Relaxed structures: In3Sr on amorphous SiO2

The learned potential PET-MAD made the oxide and the electrode by melting and quenching. DFT then relaxed the atoms toward forces of 0.1 eV/Å.

A periodic stack of oxide and electrode (In27O68Si34Sr9), relaxed in r2SCAN:
138
Lattice="10.5 0 0 0 10.5 0 0 0 26.6657" pbc="T T T"
O 4.934 0.828 0.118
O 8.021 7.794 0.743
Si 9.422 6.972 0.86
Si 6.521 8.249 1.09
O 2.922 10.106 1.169
Si 5.529 0.688 1.61
O 10.376 8.055 1.552
O 6.327 9.779 1.709
O 9.635 5.622 1.782
O 6.165 2.117 2.17
O 6.122 7.115 2.15
O 0.787 10.251 2.383
O 3.921 3.766 2.519
O 1.744 5.434 2.453
Si 2.385 0.082 2.664
O 4.243 0.979 2.713
Si 10.329 9.063 2.79
Si 0.196 5.051 2.893
Si 4.82 2.533 3.067
O 0.156 3.437 3.081
Si 3.116 5.021 3.227
O 8.86 9.649 3.267
O 1.959 1.536 3.369
O 4.164 6.226 3.472
Si 5.685 6.746 3.622
O 2.924 9.466 3.757
Si 0.609 2.188 4.027
O 0.4 8.306 4.102
O 9.735 1.359 4.32
O 10.286 5.646 4.349
O 6.64 5.639 4.384
O 5.884 8.088 4.523
Si 8.777 0.08 4.617
O 5.078 2.819 4.626
O 2.635 4.622 4.697
O 7.221 0.47 5.012
Si 3.197 9.435 5.354
O 4.351 0.118 5.508
O 1.168 2.604 5.509
Si 0.292 8.713 5.662
O 9.503 9.726 5.833
Si 5.9 0.349 6.011
Si 2.051 3.873 5.987
Si 6.995 5.511 5.973
Si 10.203 5.778 5.96
Si 5.57 8.099 6.125
O 3.94 8.167 6.112
O 1.706 9.458 6.061
Si 5.03 3.077 6.241
O 8.6 5.356 6.32
O 10.463 7.318 6.427
O 6.18 4.22 6.583
O 0.904 4.871 6.634
O 3.487 3.412 6.722
O 6.311 6.797 6.743
O 6.218 9.442 6.828
O 5.747 1.732 6.862
Sr 7.823 3.622 8.854
Sr 7.738 9.574 9.287
Sr 1.847 1.331 10.3
In 0.148 4.367 10.433
In 1.557 7.01 10.372
In 8.764 6.675 10.489
In 5.184 2.676 10.735
Sr 4.983 6.478 10.799
In 4.856 10.145 10.799
In 9.14 1.497 11.191
In 10.161 9.283 11.679
In 2.843 4.068 11.948
In 2.56 9.195 12.149
In 6.992 8.516 12.517
In 6.734 0.954 12.818
Sr 7.777 4.142 12.983
In 10.486 6.362 13.064
In 0.528 2.751 13.177
In 3.104 6.92 13.701
Sr 3.7 1.272 13.988
In 4.691 4.392 14.326
In 9.131 8.71 14.517
In 9.034 1.111 14.836
In 6.124 6.923 14.821
In 1.358 9.777 14.961
In 1.409 4.965 15.168
In 8.852 5.908 15.632
In 6.382 2.241 15.745
In 1.07 2.03 16.193
In 3.5 6.744 16.658
In 0.525 7.611 16.693
In 3.596 3.296 16.848
Sr 6.881 9.571 16.903
In 8.874 3.136 16.984
Sr 6.306 5.076 17.821
Sr 1.042 4.794 18.5
O 7.461 9.249 19.099
Si 0.173 8.219 19.274
O 0.297 9.808 19.769
O 6.784 6.805 19.887
O 1.475 7.526 20.114
O 9.352 7.617 20.113
Si 7.806 8.159 20.157
O 5.189 4.83 20.544
O 2.613 5.285 20.559
O 4.219 7.299 20.701
Si 5.58 6.404 20.888
O 1.03 1.485 21.018
Si 2.647 6.899 20.964
O 3.294 2.856 21.193
Si 0.509 10.453 21.203
Si 3.79 4.381 21.267
O 7.482 8.525 21.747
Si 1.931 2.414 21.973
O 1.513 9.631 22.261
O 9.761 10.306 22.298
O 1.09 3.752 22.413
O 6.094 6.478 22.418
O 2.411 6.953 22.577
O 3.932 4.866 22.819
Si 6.928 7.733 23.031
O 2.33 1.666 23.343
Si 0.299 9.605 23.387
Si 3.129 6.001 23.684
O 10.055 5.374 23.811
Si 0.776 4.306 23.925
O 5.888 8.61 23.932
O 8.081 7.14 24.008
O 10.47 8.134 23.959
Si 9.609 6.827 24.419
O 2.023 5.166 24.528
O 0.54 0.173 24.602
Si 1.44 1.53 24.694
O 4.012 6.9 24.693
O 0.597 2.938 24.83
Si 4.787 8.278 25.076
O 3.717 9.488 25.319
O 2.481 1.318 25.907
O 9.812 6.629 26.012
Si 3.478 0.159 26.424
O 5.569 8.093 26.479
